Relaxed surfaces of Cs2O (R-3m)

Miller indices refer to the conventional cell with roughly a = 4.2 Å, c = 19.8 Å. A slab's termination, or an adsorbate's site, needn't be the most stable one. Unless it was free, the lattice is the bulk crystal's, which may come from another functional.

A (0001) slab (4 Cs and 2 O atoms), relaxed in r2SCAN:
6
Lattice="4.1887 0 0 -2.0944 3.6275 0 0 0 26.1508" pbc="T T F"
Cs 0 0 8.19
O 0 2.418 9.7
Cs 2.094 1.209 11.214
Cs 0 2.418 14.936
O 2.094 1.209 16.451
Cs 0 0 17.961

A (1 0 -1 10) slab (18 Cs and 9 O atoms), relaxed in r2SCAN:
27
Lattice="4.1887 0 0 0 13.8492 0 0 0 31.9852" pbc="T T F"
Cs 0 6.975 8.507
Cs 0 3.499 9.596
O 2.094 5.212 9.551
Cs 2.094 10.366 9.98
O 0 8.619 10.784
Cs 0 13.601 11.629
Cs 2.094 6.9 11.754
O 2.094 11.838 12.437
Cs 0 10.089 13.232
Cs 2.094 3.043 13.399
O 0 1.22 14.05
Cs 2.094 13.303 14.86
Cs 0 6.158 15.377
O 2.094 4.348 15.993
Cs 0 2.537 16.608
Cs 2.094 9.241 17.125
O 0 7.475 17.936
Cs 2.094 5.652 18.587
Cs 0 12.455 18.754
O 2.094 10.706 19.549
Cs 2.094 1.795 20.231
Cs 0 8.943 20.356
O 0 0.076 21.202
Cs 2.094 12.178 22.005
O 2.094 3.484 22.434
Cs 0 5.196 22.389
Cs 0 1.72 23.478

A (10-17) slab (14 Cs and 7 O atoms), relaxed in r2SCAN:
21
Lattice="4.1887 0 0 -2.0944 10.8274 0 0 0 30.8047" pbc="T T F"
Cs 0 8.908 8.436
Cs 0 5.313 9.007
O 2.094 7.014 9.224
Cs 0 1.241 10.359
O 0 10.222 10.917
Cs 2.094 8.382 11.639
Cs 2.094 4.289 12.619
O 0 2.386 12.964
Cs 2.094 0.534 13.519
Cs 0 7.037 15.091
O 2.094 5.156 15.402
Cs 0 3.275 15.714
Cs 2.094 9.778 17.286
O 0 7.925 17.841
Cs 2.094 6.022 18.186
Cs 2.094 1.93 19.166
O 0 0.09 19.888
Cs 0 9.071 20.446
O 2.094 3.298 21.581
Cs 0 4.999 21.797
Cs 0 1.403 22.369

A (01-18) slab (16 Cs and 8 O atoms), relaxed in r2SCAN:
24
Lattice="4.1887 0 0 0 11.7968 0 0 0 34.7734" pbc="T T F"
Cs 0 3.754 8.686
O 2.094 2.883 10.154
Cs 2.094 0.068 10.263
Cs 0 2.728 12.175
O 0 11.72 12.221
Cs 0 8.852 12.319
Cs 2.094 11.541 14.149
O 2.094 8.715 14.255
Cs 2.094 5.866 14.371
Cs 0 8.567 16.186
O 0 5.725 16.316
Cs 0 2.891 16.526
Cs 2.094 5.626 18.247
O 2.094 2.793 18.458
Cs 2.094 11.747 18.588
Cs 0 2.652 20.403
O 0 11.6 20.519
Cs 0 8.774 20.625
Cs 2.094 11.462 22.454
Cs 2.094 5.79 22.598
O 2.094 8.594 22.552
Cs 0 8.45 24.51
O 0 5.635 24.619
Cs 2.094 4.764 26.088
